Relaxed point defects in Hf3Zn5 (R-3m)

Each is one defect in a periodic cell, named by the atoms that it adds and removes. Nearby atoms may have rearranged, and its site needn't be the most stable one. Unless it was free, the lattice is the bulk crystal's, which may come from another functional.

One Hf vacancy (Hf17Zn30, net moment 15.9 μB), relaxed in r2SCAN:
47
Lattice="5.2034 -3.0042 8.4839 -5.2034 -3.0042 8.4839 0 -6.0083 -8.4839" pbc="T T T"
Zn 0 -3.004 -4.242
Hf 0 -6.008 -3.712
Zn -3.927 -8.276 -2.053
Zn 3.927 -8.276 -2.053
Zn -1.314 -8.246 -2.115
Zn 1.314 -8.246 -2.115
Zn -2.595 -6.027 -2.115
Zn 2.595 -6.027 -2.115
Zn -1.281 -3.752 -2.115
Zn 1.281 -3.752 -2.115
Zn 0 -1.474 -2.053
Hf 0 -6.008 -0.539
Zn -2.602 -4.506 0
Zn 2.602 -4.506 0
Hf -2.59 -7.504 0.538
Hf 2.59 -7.504 0.538
Hf 0 -3.017 0.538
Zn 0 -7.562 2.05
Zn -1.345 -5.232 2.05
Zn 1.345 -5.232 2.05
Hf -2.64 -7.533 3.718
Hf 2.64 -7.533 3.718
Hf 0 -2.96 3.718
Hf 0 -6.008 4.242
Zn -2.602 -1.502 4.242
Zn 2.602 -1.502 4.242
Hf 0 -9.057 4.766
Hf -2.64 -4.484 4.766
Hf 2.64 -4.484 4.766
Zn -1.345 -6.785 6.434
Zn 1.345 -6.785 6.434
Zn 0 -4.455 6.434
Hf 0 -8.999 7.946
Hf -2.59 -4.513 7.946
Hf 2.59 -4.513 7.946
Zn 0 -3.004 8.484
Hf 0 -6.008 9.023
Zn 0 -10.543 10.537
Zn -3.927 -3.741 10.537
Zn 3.927 -3.741 10.537
Zn -1.281 -8.265 10.599
Zn 1.281 -8.265 10.599
Zn -2.595 -5.99 10.599
Zn 2.595 -5.99 10.599
Zn -1.314 -3.771 10.599
Zn 1.314 -3.771 10.599
Hf 0 -6.008 12.196
